Relaxed structures: Ca2Fe2Ge2C

In Ca2Fe2Ge2C, every Fe atom was replaced by Mn, Co, Cu or Os. Each began in the structure of Ca2Fe2Ge2C, and the atoms and the lattice relaxed within its symmetry.

Ca2Fe2Ge2C (C2/m), relaxed in r2SCAN (doubtful: two programs disagree under PBEsol):
{"group": "C2/m", "cell": {"a": 10.666, "b": 4.004, "c": 7.002, "beta": 129.01}, "sites": [["C", "2a", 0, 0, 0], ["Ca", "4i", 0.0605, 0.5, 0.2946], ["Fe", "4i", 0.1927, 0, 0.0844], ["Ge", "4i", 0.1711, 0, 0.7304]]}

Ca2Fe2Ge2C (C2/m), relaxed in HSE06:
{"group": "C2/m", "cell": {"a": 10.578, "b": 4.023, "c": 7.0, "beta": 129.42}, "sites": [["C", "2a", 0, 0, 0], ["Ca", "4i", 0.0606, 0.5, 0.2958], ["Fe", "4i", 0.1932, 0, 0.0858], ["Ge", "4i", 0.1726, 0, 0.734]]}

Ca2Fe2Ge2C (C2/m), relaxed in HSE12s:
{"group": "C2/m", "cell": {"a": 10.563, "b": 4.025, "c": 7.007, "beta": 129.85}, "sites": [["C", "2a", 0, 0, 0], ["Ca", "4i", 0.06, 0.5, 0.2967], ["Fe", "4i", 0.193, 0, 0.0853], ["Ge", "4i", 0.174, 0, 0.7352]]}

Ca2Mn2Ge2C (C2/m), spin-polarized, relaxed in PBEsol:
{"group": "C2/m", "cell": {"a": 10.607, "b": 3.955, "c": 7.013, "beta": 128.06}, "sites": [["C", "2a", 0, 0, 0], ["Ca", "4i", 0.063, 0.5, 0.2925], ["Ge", "4i", 0.1589, 0, 0.708], ["Mn", "4i", 0.1975, 0, 0.081]]}

Ca2Mn2Ge2C (C2/m), spin-polarized, relaxed in HSE06 (doubtful):
{"group": "C2/m", "cell": {"a": 11.482, "b": 4.158, "c": 7.209, "beta": 128.21}, "sites": [["C", "2a", 0, 0, 0], ["Ca", "4i", 0.0632, 0.5, 0.2917], ["Ge", "4i", 0.142, 0, 0.6789], ["Mn", "4i", 0.1971, 0, 0.0938]]}

Ca2Mn2Ge2C (C2/m), spin-polarized, relaxed in HSE12s (doubtful):
{"group": "C2/m", "cell": {"a": 11.695, "b": 4.195, "c": 7.241, "beta": 128.0}, "sites": [["C", "2a", 0, 0, 0], ["Ca", "4i", 0.063, 0.5, 0.2872], ["Ge", "4i", 0.1346, 0, 0.6686], ["Mn", "4i", 0.2, 0, 0.0985]]}

Ca2Co2Ge2C (C2/m), relaxed in PBEsol:
{"group": "C2/m", "cell": {"a": 10.621, "b": 3.977, "c": 6.901, "beta": 129.59}, "sites": [["C", "2a", 0, 0, 0], ["Ca", "4i", 0.061, 0.5, 0.2932], ["Co", "4i", 0.192, 0, 0.082], ["Ge", "4i", 0.1628, 0, 0.7165]]}

Ca2Co2Ge2C (C2/m), relaxed in HSE06:
{"group": "C2/m", "cell": {"a": 10.68, "b": 4.011, "c": 6.968, "beta": 129.83}, "sites": [["C", "2a", 0, 0, 0], ["Ca", "4i", 0.0613, 0.5, 0.2944], ["Co", "4i", 0.1886, 0, 0.0796], ["Ge", "4i", 0.1637, 0, 0.7225]]}

Ca2Co2Ge2C (C2/m), relaxed in HSE12s:
{"group": "C2/m", "cell": {"a": 10.602, "b": 4.054, "c": 7.004, "beta": 129.0}, "sites": [["C", "2a", 0, 0, 0], ["Ca", "4i", 0.0589, 0.5, 0.819], ["Co", "4i", 0.188, 0, 0.2715], ["Ge", "4i", 0.1747, 0, 0.603]]}

Ca2Cu2Ge2C (C2/m), relaxed in PBEsol:
{"group": "C2/m", "cell": {"a": 10.662, "b": 4.059, "c": 6.925, "beta": 127.14}, "sites": [["C", "2a", 0, 0, 0], ["Ca", "4i", 0.0585, 0.5, 0.8312], ["Cu", "4i", 0.2003, 0, 0.2873], ["Ge", "4i", 0.1481, 0, 0.592]]}

Ca2Cu2Ge2C (C2/m), relaxed in HSE06:
{"group": "C2/m", "cell": {"a": 10.792, "b": 4.112, "c": 7.014, "beta": 127.1}, "sites": [["C", "2a", 0, 0, 0], ["Ca", "4i", 0.0578, 0.5, 0.833], ["Cu", "4i", 0.2009, 0, 0.287], ["Ge", "4i", 0.1436, 0, 0.5847]]}

Ca2Cu2Ge2C (C2/m), relaxed in HSE12s:
{"group": "C2/m", "cell": {"a": 10.895, "b": 4.109, "c": 6.997, "beta": 127.2}, "sites": [["C", "2a", 0, 0, 0], ["Ca", "4i", 0.0585, 0.5, 0.8356], ["Cu", "4i", 0.2018, 0, 0.2889], ["Ge", "4i", 0.1407, 0, 0.5831]]}

Ca2Os2Ge2C (C2/m), relaxed in HSE06:
{"group": "C2/m", "cell": {"a": 11.028, "b": 4.144, "c": 7.154, "beta": 129.17}, "sites": [["C", "2a", 0, 0, 0], ["Ca", "4i", 0.0671, 0.5, 0.2947], ["Ge", "4i", 0.1557, 0, 0.7055], ["Os", "4i", 0.199, 0, 0.0888]]}

Ca2Os2Ge2C (C2/m), relaxed in HSE12s:
{"group": "C2/m", "cell": {"a": 11.008, "b": 4.141, "c": 7.153, "beta": 129.24}, "sites": [["C", "2a", 0, 0, 0], ["Ca", "4i", 0.0672, 0.5, 0.2949], ["Ge", "4i", 0.1559, 0, 0.7063], ["Os", "4i", 0.1987, 0, 0.0884]]}

Ca2Os2Ge2C (C2/m), held on the lattice of Ca2Fe2Ge2C, relaxed in r2SCAN:
{"group": "C2/m", "cell": {"a": 10.667, "b": 4.004, "c": 7.003, "beta": 129.02}, "sites": [["C", "2a", 0, 0, 0], ["Ca", "4i", 0.0707, 0.5, 0.2962], ["Ge", "4i", 0.1468, 0, 0.6882], ["Os", "4i", 0.2033, 0, 0.0875]]}

Ca2Os2Ge2C (C2/m), held on the lattice of Ca2Fe2Ge2C, relaxed in PBEsol:
{"group": "C2/m", "cell": {"a": 10.587, "b": 3.981, "c": 6.947, "beta": 129.33}, "sites": [["C", "2a", 0, 0, 0], ["Ca", "4i", 0.0706, 0.5, 0.2954], ["Ge", "4i", 0.1463, 0, 0.6834], ["Os", "4i", 0.2044, 0, 0.0868]]}

Ca2Os2Ge2C (C2/m), held on the lattice of Ca2Fe2Ge2C, relaxed in HSE06:
{"group": "C2/m", "cell": {"a": 10.579, "b": 4.024, "c": 6.999, "beta": 129.41}, "sites": [["C", "2a", 0, 0, 0], ["Ca", "4i", 0.0711, 0.5, 0.296], ["Ge", "4i", 0.1468, 0, 0.6904], ["Os", "4i", 0.2044, 0, 0.0891]]}

Ca2Os2Ge2C (C2/m), held on the lattice of Ca2Fe2Ge2C, relaxed in HSE12s:
{"group": "C2/m", "cell": {"a": 10.563, "b": 4.026, "c": 7.004, "beta": 129.82}, "sites": [["C", "2a", 0, 0, 0], ["Ca", "4i", 0.0712, 0.5, 0.2963], ["Ge", "4i", 0.1472, 0, 0.6916], ["Os", "4i", 0.2044, 0, 0.0892]]}
